Relaxed surfaces of DyNi4B (P6/mmm)

Miller indices refer to the conventional cell with roughly a = 5.0 Å, c = 6.9 Å. A slab's termination, or an adsorbate's site, needn't be the most stable one. Unless it was free, the lattice is the bulk crystal's, which may come from another functional.

A (0001) slab (4 B, 4 Dy and 16 Ni atoms), relaxed in r2SCAN with the first 9 atoms held:
24
Lattice="4.9295 0 0 -2.4648 4.2691 0 0 0 27.0953" pbc="T T F"
Dy 0 0 12.545
Ni 2.465 1.423 12.545
Ni 0 2.846 12.545
Ni 2.465 0 14.551
Ni -1.232 2.135 14.551
Ni 1.232 2.135 14.551
Dy 0 0 15.985
B 2.465 1.423 15.985
B 0 2.846 15.985
Ni 2.465 0 7.722
Ni -1.232 2.135 7.722
Ni 1.232 2.135 7.722
Dy 0 0 9.007
B 2.465 1.423 9.103
B 0 2.846 9.103
Ni 2.465 0 10.559
Ni -1.232 2.135 10.559
Ni 1.232 2.135 10.559
Ni 2.465 0 17.423
Ni -1.232 2.135 17.423
Ni 1.232 2.135 17.423
Dy 0 0 19.429
Ni 2.465 1.423 19.391
Ni 0 2.846 19.391

A (10-10) slab (6 B, 6 Dy and 24 Ni atoms), relaxed in r2SCAN with the first 12 atoms held:
36
Lattice="4.9295 0 0 0 6.8805 0 0 0 26.7243" pbc="T T F"
Dy 2.465 0 11.939
Ni 0 2.006 11.939
Dy 2.465 3.44 11.939
Ni 0 4.875 11.939
Ni 0 0 13.362
B 0 3.44 13.362
Ni 1.232 2.006 14.074
Ni 3.697 2.006 14.074
Ni 1.232 4.875 14.074
Ni 3.697 4.875 14.074
Ni 2.465 0 14.785
B 2.465 3.44 14.785
Dy 0 3.44 7.622
Ni 2.465 1.962 7.694
Ni 2.465 4.919 7.694
Dy 0 0 7.939
B 2.465 3.44 8.94
Ni 2.465 0 9.089
Ni 1.225 2.023 9.782
Ni 3.705 2.023 9.782
Ni 1.225 4.858 9.782
Ni 3.705 4.858 9.782
B 0 3.44 10.496
Ni 0 0 10.557
Dy 0 0 16.16
Ni 2.465 1.979 16.216
Dy 0 3.44 16.199
Ni 2.465 4.902 16.216
B 2.465 3.44 17.642
Ni 2.465 0 17.907
Ni 1.216 2.081 18.336
Ni 3.714 2.081 18.336
Ni 1.216 4.8 18.336
Ni 3.714 4.8 18.336
Ni 0 0 18.669
B 0 3.44 18.927

A (10-11) slab (12 B, 12 Dy and 48 Ni atoms), relaxed in r2SCAN:
72
Lattice="8.4641 0 0 -2.871 9.4318 0 0 0 26.2227" pbc="T T F"
Dy 2.676 0.81 7.73
Ni 3.322 3.401 8.526
Ni 5.54 4.236 8.463
Ni 1.769 8.453 8.522
Ni 4.063 8.99 8.467
Ni 0.197 1.347 8.779
B 1.379 2.955 8.796
Ni -0.446 3.724 8.808
Ni -1.186 6.086 8.806
B -0.093 7.742 8.792
Ni -1.973 8.421 8.774
Dy 4.077 6.379 9.443
Dy 5.589 1.709 9.574
B 1.36 0.414 10.09
Ni 1.792 4.408 10.128
B -0.049 5.14 10.087
Ni 1.063 6.77 10.123
Ni 2.535 2.04 10.256
Ni 0.363 9.144 10.254
Ni 6.51 4.56 10.565
Ni 5.073 9.271 10.574
Ni 4.16 3.88 10.689
Ni 2.748 8.524 10.675
Dy -0.054 2.575 11.291
Dy -1.517 7.253 11.278
Ni 2.729 5.984 11.832
Ni 4.136 1.258 11.944
Ni 0.402 5.281 12.043
Ni 1.799 0.541 12.05
Ni 6.497 0.693 12.366
Ni 5.789 3.054 12.367
Ni 5.06 5.402 12.365
Ni 4.333 7.755 12.363
B 6.965 4.698 12.51
B 5.506 9.403 12.522
Dy 2.723 3.433 13.119
Dy 1.286 8.093 13.103
B 6.967 2.123 13.7
B 5.508 6.828 13.713
Ni 0.383 1.402 13.857
Ni -0.324 3.771 13.86
Ni -1.051 6.124 13.858
Ni -1.78 8.472 13.856
Ni 5.081 1.553 14.172
Ni 3.606 6.245 14.18
Ni 2.744 0.837 14.279
Ni 1.28 5.542 14.391
Dy 5.526 4.273 14.945
Dy 4.063 8.951 14.932
Ni 1.261 3.002 15.547
Ni -0.151 7.646 15.534
Ni 7.4 2.255 15.648
Ni 5.963 6.966 15.658
Ni 4.345 0.054 15.967
Ni 3.646 2.382 15.969
B 5.52 1.681 16.133
Ni 2.946 4.756 16.099
B 4.058 6.386 16.136
Ni 2.217 7.118 16.095
Dy 1.291 0.385 16.649
Dy -0.068 5.146 16.78
Ni 6.683 0.747 17.444
Ni 5.982 3.105 17.449
B 4.102 3.784 17.431
Ni 5.195 5.44 17.417
Ni 4.455 7.802 17.415
B 2.63 8.571 17.426
Ni 2.239 3.073 17.701
Ni 0.687 8.125 17.697
Ni -0.054 2.536 17.756
Ni -1.531 7.29 17.76
Dy 4.204 1.284 18.493

A (11-22) slab (12 B, 12 Dy and 48 Ni atoms), relaxed in r2SCAN:
72
Lattice="8.4641 0 0 0 8.5382 0 0 0 27.029" pbc="T T F"
Ni 0.328 0 7.836
Dy 1.281 4.269 8.393
B 1.394 1.497 8.456
Ni 3.262 2.21 8.483
Ni 3.262 6.329 8.483
B 1.394 7.042 8.456
Dy 5.53 0 8.591
Ni 5.489 2.961 8.645
Ni 5.489 5.577 8.645
Ni 7.947 2.117 8.7
Ni 7.947 6.421 8.7
Ni 2.526 0 9.216
Ni 7.252 4.269 9.677
Ni 1.822 2.151 10.342
Ni 1.822 6.387 10.342
Dy 8.414 0 10.477
Ni 4.189 1.403 10.492
B 8.417 2.85 10.48
B 8.417 5.688 10.48
Ni 4.189 7.136 10.492
Dy 4.084 4.269 10.6
Ni 6.517 2.137 10.674
Ni 6.517 6.401 10.674
Ni 1.11 4.269 11.317
Ni 5.788 0 11.677
Ni 0.367 2.139 12.324
Ni 0.367 6.399 12.324
Dy 2.73 0 12.487
B 6.949 1.425 12.504
Dy 6.96 4.269 12.51
B 6.949 7.113 12.504
Ni 2.695 2.835 12.563
Ni 2.695 5.703 12.563
Ni 5.064 2.128 12.691
Ni 5.064 6.41 12.691
Ni 8.113 0 13.334
Ni 4.36 4.269 13.695
Ni 7.409 2.141 14.338
Ni 7.409 6.397 14.338
Dy 5.513 0 14.519
Ni 1.314 1.434 14.466
B 5.524 2.844 14.525
Dy 1.279 4.269 14.542
B 5.524 5.694 14.525
Ni 1.314 7.104 14.466
Ni 3.641 2.13 14.705
Ni 3.641 6.408 14.705
Ni 6.685 4.269 15.352
Ni 2.899 0 15.712
Dy 8.389 0 16.429
Ni 5.956 2.132 16.355
Ni 5.956 6.406 16.355
B 4.056 1.419 16.549
Ni 8.284 2.867 16.537
Ni 8.284 5.672 16.537
B 4.056 7.119 16.549
Dy 4.059 4.269 16.552
Ni 2.187 2.118 16.687
Ni 2.187 6.42 16.687
Ni 5.221 0 17.352
Ni 1.483 4.269 17.813
Ni 4.526 2.152 18.329
Ni 4.526 6.386 18.329
Ni 6.984 1.308 18.384
Dy 6.943 4.269 18.438
Ni 6.984 7.23 18.384
Ni 0.747 2.059 18.546
Ni 0.747 6.479 18.546
Dy 2.728 0 18.636
B 2.615 2.772 18.573
B 2.615 5.766 18.573
Ni 3.681 4.269 19.193

A (20-21) slab (12 B, 12 Dy and 48 Ni atoms), relaxed in r2SCAN with the first 26 atoms held:
72
Lattice="4.9295 0 0 2.4648 14.408 0 0 0 27.2324" pbc="T T F"
B 4.93 2.442 11.408
Dy 4.93 13.143 11.747
B 2.465 9.436 12.087
Ni 4.93 0.651 12.342
Ni 3.697 7.855 12.342
Ni 6.162 7.855 12.342
Ni 4.93 5.728 12.427
Dy 2.465 2.021 12.767
Ni 2.465 12.721 13.107
Ni 4.93 3.391 13.192
Ni 3.697 10.595 13.192
Ni 6.162 10.595 13.192
B 4.93 9.014 13.446
Dy 2.465 5.307 13.786
B 4.93 1.599 14.126
Ni 1.232 0.018 14.38
Ni 3.697 0.018 14.38
Ni 4.93 7.222 14.38
Ni 4.93 12.3 14.466
Dy 2.465 8.592 14.805
Ni 4.93 4.885 15.145
Ni 1.232 2.758 15.231
Ni 3.697 2.758 15.231
Ni 4.93 9.963 15.231
B 2.465 1.178 15.485
Dy 2.465 11.878 15.825
Dy 2.464 14.194 7.979
B 4.93 10.625 8.125
Ni 2.465 1.778 8.295
Ni 3.684 9.175 8.337
Ni 6.175 9.175 8.337
Ni 2.465 6.97 8.543
Dy 4.93 3.308 8.634
Ni 3.714 11.823 9.036
Ni 6.146 11.823 9.037
Ni 2.465 4.711 9.142
Ni 4.929 13.926 9.096
B 2.465 10.304 9.34
Dy 4.929 6.64 9.771
B 2.465 2.883 9.891
Ni 1.217 1.293 10.284
Ni 3.712 1.293 10.284
Ni 2.465 8.511 10.328
Ni 2.465 13.537 10.446
Dy 4.93 9.872 10.74
Ni 2.465 6.158 11.041
Ni 1.228 4.003 11.111
Ni 3.701 4.002 11.111
Ni 2.465 11.221 11.13
B 4.93 8.16 16.179
Ni 4.93 13.764 16.431
Ni 1.225 6.598 16.458
Ni 3.705 6.599 16.458
Ni 2.465 4.462 16.554
Dy 4.93 0.742 16.831
Ni 2.465 2.122 17.241
Ni 3.692 9.339 17.229
Ni 6.167 9.339 17.229
Ni 4.929 11.419 17.404
B 2.464 7.728 17.64
Dy 4.93 4.015 17.804
B 2.465 0.327 18.217
Ni 2.466 11.11 18.342
Ni 2.465 5.935 18.451
Ni 3.675 13.231 18.501
Ni 6.184 13.231 18.5
Dy 4.929 7.449 18.903
Ni 2.465 3.658 19.023
Ni 1.244 1.467 19.226
Ni 3.685 1.467 19.226
Ni 2.465 8.809 19.198
B 4.929 0.014 19.424
